Relaxed structures: P-62m Yb3Si5(10-10) on P63/mmc SrIn2P2(0001)

1 cell of Yb3Si5(10-10) on 2 of SrIn2P2(0001), with [0001] along [11-20]; the film is strained by +3.8% and −2.1% in the plane and +0.2% along its normal. The learned potential PET-MAD placed the film on the substrate, for up to three pairs of terminations. DFT then relaxed up to 6 Å on each side of the interface, with the rest of the substrate held and the rest of the film rigid, and the same atoms of each slab alone.

The interface (12 In, 12 P, 10 Si, 6 Sr and 6 Yb atoms), relaxed in r2SCAN+rVV10:
46
Lattice="4.1076 0 0 0 7.1145 0 0 0 50.4" pbc="T T F"
In 2.053 1.188 6.986
In 0 4.745 6.986
P 0 2.374 8.198
P 2.054 5.932 8.198
Sr 0 0.002 10.125
Sr 2.054 3.559 10.125
P 2.054 1.186 12.108
P 0 4.743 12.108
In 0 2.372 13.242
In 2.054 5.929 13.242
In 0 2.372 16.021
In 2.054 5.929 16.021
P 2.054 1.186 17.156
P 0 4.743 17.156
Sr 0 0 19.102
Sr 2.054 3.557 19.102
P 0 2.372 21.048
P 2.054 5.929 21.048
In 2.054 1.186 22.183
In 0 4.743 22.183
In 2.054 1.186 24.962
In 0 4.743 24.962
P 0 2.372 26.096
P 2.054 5.929 26.096
Sr 0.001 0.002 28.046
Sr 2.055 3.545 28.027
P 0.002 4.754 29.884
P 2.057 1.122 30.159
In 0.004 2.443 31.025
In 2.057 5.782 31.312
Si 0.005 5.938 33.271
Yb 2.061 1.069 33.43
Si 0.009 3.48 33.405
Yb 2.062 4.565 35.215
Si 0.007 2.156 35.304
Si 0.009 6.844 35.439
Yb 2.062 1.131 37.237
Si 0.008 3.574 37.19
Yb 2.061 4.7 39.064
Si 0.009 7.042 39.068
Si 0.008 2.274 39.156
Si 0.005 3.548 41.148
Si 0.008 5.927 41.132
Yb 2.063 1.15 41.298
Yb 2.063 4.723 43.068
Si 0.005 6.884 43.209

The strained slab of P-62m Yb3Si5(10-10) alone (10 Si and 6 Yb atoms), relaxed in r2SCAN+rVV10:
16
Lattice="4.1076 0 0 0 7.1145 0 0 0 24" pbc="T T F"
Si 0.014 3.362 7.081
Si 0.013 5.782 7.109
Yb 2.067 0.964 7.185
Si 0.014 2.153 9.085
Yb 2.067 4.52 9.057
Si 0.013 6.854 9.246
Yb 2.067 1.032 11.092
Si 0.013 3.424 11.057
Yb 2.067 4.588 12.948
Si 0.014 2.163 13.041
Si 0.015 6.93 12.952
Si 0.011 3.437 15.032
Si 0.014 5.815 15.017
Yb 2.069 1.038 15.182
Yb 2.069 4.611 16.952
Si 0.011 6.772 17.093

The interface (12 In, 12 P, 10 Si, 6 Sr and 6 Yb atoms), relaxed in r2SCAN+rVV10:
46
Lattice="4.1076 0 0 0 7.1145 0 0 0 50.4" pbc="T T F"
In 2.053 1.188 7.049
In 0 4.745 7.049
P 0 2.374 8.261
P 2.054 5.932 8.261
Sr 0 0.002 10.188
Sr 2.054 3.559 10.188
P 2.054 1.186 12.171
P 0 4.743 12.171
In 0 2.372 13.306
In 2.054 5.929 13.306
In 0 2.372 16.085
In 2.054 5.929 16.085
P 2.054 1.186 17.219
P 0 4.743 17.219
Sr 0 0 19.165
Sr 2.054 3.557 19.165
P 0 2.372 21.111
P 2.054 5.929 21.111
In 2.054 1.186 22.246
In 0 4.743 22.246
In 2.054 1.186 25.025
In 0 4.743 25.025
P 0 2.372 26.159
P 2.054 5.929 26.159
Sr 0.001 0.03 28.128
Sr 2.055 3.571 28.12
P 2.055 1.274 29.999
P 0.002 4.629 30.251
In 2.056 6.025 30.922
In 0.002 2.008 31.651
Yb 0.003 4.833 33.239
Si 2.056 7.104 33.303
Yb 0.003 1.194 35.013
Si 2.057 3.486 34.984
Si 2.057 5.863 35.211
Si 2.057 2.283 37.008
Yb 0.003 4.641 37.045
Si 2.058 7.011 37.227
Yb 0.003 1.163 38.98
Si 2.057 3.596 38.971
Yb 0.001 4.849 40.94
Si 2.054 0.05 40.998
Si 2.058 2.423 41.011
Si 2.048 3.667 43.017
Yb 0.003 1.271 43.086
Si 2.055 6.034 43.062

The strained slab of P-62m Yb3Si5(10-10) alone (10 Si and 6 Yb atoms), relaxed in r2SCAN+rVV10:
16
Lattice="4.1076 0 0 0 7.1145 0 0 0 24" pbc="T T F"
Si 2.061 6.93 7.171
Yb 0.007 4.849 7.319
Si 2.061 3.464 8.989
Yb 0.008 1.052 9.073
Si 2.061 5.88 9.204
Si 2.061 2.21 11.009
Yb 0.007 4.582 11.028
Si 2.061 6.939 11.278
Yb 0.007 1.099 12.982
Si 2.061 3.533 12.973
Yb 0.005 4.785 14.942
Si 2.062 2.36 15.014
Si 2.058 7.101 15
Si 2.052 3.604 17.019
Yb 0.006 1.207 17.088
Si 2.059 5.97 17.064
